Relaxed surfaces of NiPtO3 (R-3)

Miller indices refer to the conventional cell with roughly a = 5.2 Å, c = 13.8 Å. A slab's termination, or an adsorbate's site, needn't be the most stable one. Unless it was free, the lattice is the bulk crystal's, which may come from another functional.

A (0001) slab with NH3 added as an adsorbate (H3NNi12O36Pt12, net moment 2 μB), relaxed in r2SCAN+U with the first 18 atoms held:
64
Lattice="0 8.9456 0 -7.7472 4.4728 0 0 0 22.7005" pbc="T T F"
Ni -2.592 4.475 6.282
Ni -5.175 8.949 6.282
Ni -0.01 8.948 6.282
O -1.72 2.864 6.683
O -4.422 4.524 6.683
O -6.797 6.037 6.68
O -1.633 6.037 6.68
O -4.303 7.338 6.683
O -7.005 8.997 6.682
O -1.84 8.996 6.683
O -4.215 10.511 6.68
O -6.885 11.81 6.683
Pt -0.011 2.984 7.72
Pt -2.594 7.457 7.72
Pt -5.175 11.93 7.72
Pt -5.174 5.965 7.86
Pt -0.009 5.963 7.86
Pt -2.591 10.436 7.859
O -0.854 1.617 8.923
O -3.563 2.943 8.921
O -5.94 4.402 8.925
O -0.773 4.399 8.928
O -3.438 6.083 8.927
O -6.149 7.412 8.922
O -0.988 7.4 8.919
O -3.362 8.869 8.917
O -6.019 10.562 8.92
Ni -0.024 8.941 9.731
Ni -5.173 8.953 9.73
Ni -2.589 4.474 9.757
Ni -5.164 2.996 10.458
Ni -2.605 7.437 10.457
Ni -7.735 7.481 10.458
O -1.611 8.982 11.213
O -4.293 10.32 11.233
O -6.995 12.04 11.24
O -1.81 3.073 11.284
O -4.21 4.512 11.337
O -1.76 5.825 11.292
O -6.904 5.879 11.308
O -4.412 7.509 11.309
O -6.753 9.035 11.251
Pt -2.569 1.486 12.32
Pt -7.727 10.478 12.311
Pt -5.193 5.974 12.393
Pt -0.023 0.015 12.467
Pt -2.576 4.458 12.513
Pt -5.154 8.997 12.462
O -6.024 10.562 13.385
O -0.97 1.416 13.522
O -0.834 4.613 13.507
O -3.525 5.919 13.547
O -0.756 7.417 13.495
O -5.917 7.464 13.534
O -3.448 9.078 13.5
O -3.23 2.851 13.586
O -6.184 4.661 13.619
Ni -0.006 2.979 13.9
Ni -5.063 3.171 13.934
Ni -2.565 7.495 13.893
H -4.016 5.054 14.991
N -4.412 4.204 15.421
H -3.692 3.691 15.915
H -5.178 4.447 16.036

A (0001) slab with NH3 added as an adsorbate (H3NNi12O36Pt12), relaxed in r2SCAN+U with the first 18 atoms held:
64
Lattice="0 8.9456 0 -7.7472 4.4728 0 0 0 22.7005" pbc="T T F"
Ni -2.592 4.475 6.282
Ni -5.175 8.949 6.282
Ni -0.01 8.948 6.282
O -1.72 2.864 6.683
O -4.422 4.524 6.683
O -6.797 6.037 6.68
O -1.633 6.037 6.68
O -4.303 7.338 6.683
O -7.005 8.997 6.682
O -1.84 8.996 6.683
O -4.215 10.511 6.68
O -6.885 11.81 6.683
Pt -0.011 2.984 7.72
Pt -2.594 7.457 7.72
Pt -5.175 11.93 7.72
Pt -5.174 5.965 7.86
Pt -0.009 5.963 7.86
Pt -2.591 10.436 7.859
O -0.854 1.615 8.925
O -3.566 2.938 8.92
O -5.941 4.399 8.924
O -0.775 4.399 8.925
O -3.438 6.086 8.924
O -6.149 7.411 8.921
O -0.985 7.406 8.919
O -3.359 8.872 8.922
O -6.019 10.559 8.923
Ni -2.594 4.477 9.743
Ni -5.174 8.947 9.74
Ni -0.017 8.942 9.737
Ni -5.175 2.988 10.462
Ni -0.007 2.99 10.453
Ni -2.596 7.457 10.454
O -1.831 3.068 11.271
O -4.206 4.522 11.288
O -1.754 5.848 11.278
O -6.906 5.851 11.276
O -4.408 7.534 11.28
O -6.783 8.999 11.279
O -1.619 8.99 11.26
O -4.332 10.319 11.266
O -6.993 12.005 11.268
Pt -5.182 5.967 12.347
Pt -0.009 5.972 12.337
Pt -2.596 10.443 12.327
Pt -2.593 4.471 12.483
Pt -0.007 8.948 12.469
Pt -5.174 8.958 12.476
O -0.971 1.421 13.51
O -3.325 2.923 13.516
O -6.07 4.61 13.523
O -0.881 4.599 13.521
O -3.55 5.898 13.545
O -5.925 7.417 13.523
O -0.758 7.412 13.514
O -3.465 9.077 13.514
O -6.124 10.392 13.503
Ni -0.011 2.982 13.891
Ni -2.583 7.477 13.888
Ni -5.171 2.987 14.116
H -4.119 4.907 15.156
N -4.49 4.116 15.695
H -3.732 3.707 16.225
H -5.192 4.47 16.332
